Relaxed point defects in MgZr2N3 (Pnma)

Each is one defect in a periodic cell, named by the atoms that it adds and removes. Nearby atoms may have rearranged, and its site needn't be the most stable one. Unless it was free, the lattice is the bulk crystal's, which may come from another functional.

One interstitial Se atom (Mg16N48SeZr32), relaxed in r2SCAN with the lattice free:
97
Lattice="6.4666 9.0619 0.0424 -6.4693 9.0639 -0.04 -6.4063 0.0022 9.6424" pbc="T T T"
Mg 0.773 5.627 0.742
N -5.699 7.897 0.7
N -2.406 7.905 0.723
Mg 0.781 10.203 0.727
Mg 0.741 14.663 0.738
N -2.423 3.372 0.752
N 0.832 3.399 0.818
Zr -2.428 5.638 0.764
N 0.853 7.902 0.758
N 4.043 7.92 0.778
Mg -5.72 10.216 0.757
Zr -2.386 10.161 0.757
Zr 4.056 10.174 0.815
N -2.418 12.441 0.753
N 0.824 12.436 0.794
Zr -2.417 14.723 0.774
Zr -4.262 7.89 2.213
Zr -0.68 7.915 2.167
N -4.08 5.614 2.326
N -4.102 10.187 2.311
N -0.752 10.173 2.288
Zr -0.824 12.436 2.308
N -0.824 1.118 2.399
Zr -0.82 3.396 2.357
N -0.778 5.637 2.366
N 2.431 5.661 2.406
N 2.416 10.175 2.436
Zr 2.4 12.419 2.418
Zr -4.087 12.5 2.37
N -0.802 14.7 2.39
Zr -0.876 16.955 2.378
Zr 2.472 7.918 2.459
Zr -5.659 5.624 3.945
N -5.707 7.9 3.947
Mg -2.729 10.384 3.872
N -2.439 12.504 3.937
Mg -2.477 1.136 4.034
N -2.406 3.352 3.978
Mg -2.511 5.412 4.02
Zr 0.823 5.678 4.016
Se -2.493 7.823 4.026
N 0.819 7.928 4.031
Zr -5.701 10.169 3.963
Zr 0.792 10.162 4.011
N 0.781 12.421 4.008
N -5.675 12.457 3.963
Mg -2.484 14.693 4.011
N -2.422 16.957 4.002
N -1.303 10.036 5.093
Zr -7.309 7.904 5.541
Mg -4.004 3.356 5.612
N -7.243 5.601 5.585
N -4.081 5.606 5.645
N -7.259 10.173 5.577
N -4.168 10.194 5.616
Zr -7.27 12.444 5.577
Zr -0.877 12.413 5.562
Mg -4.041 12.459 5.569
N -4.057 14.704 5.629
Mg -3.957 16.988 5.591
N -3.974 1.124 5.667
N -0.741 5.67 5.663
Mg -4.207 7.912 5.73
Zr -0.632 7.977 5.804
N -0.385 10.276 6.016
Zr -8.841 10.187 7.134
N -2.384 3.397 7.228
Zr -5.621 5.611 7.243
Zr -2.365 5.663 7.194
N -8.865 7.896 7.172
N -5.666 7.899 7.215
Zr -5.623 10.194 7.231
Zr -2.354 10.173 7.155
N -5.643 12.443 7.2
N -2.413 12.43 7.189
Zr -2.389 14.678 7.183
N -5.584 3.41 7.276
N -2.362 7.923 7.251
Zr -5.601 14.662 7.256
N -5.561 16.96 7.268
Zr -5.513 1.176 7.405
N -7.267 10.18 8.75
Mg -7.176 3.387 8.849
N -7.274 5.63 8.752
N -4.01 5.654 8.817
Zr -10.421 7.876 8.773
Mg -7.203 7.898 8.754
Zr -3.97 7.921 8.843
N -10.414 10.185 8.829
N -3.987 10.175 8.812
Mg -7.196 12.444 8.814
Zr -3.991 12.429 8.818
N -7.264 14.7 8.766
N -4.002 14.696 8.822
Zr -3.942 3.424 8.872
Mg -0.713 7.917 8.916
N -0.774 10.199 8.892
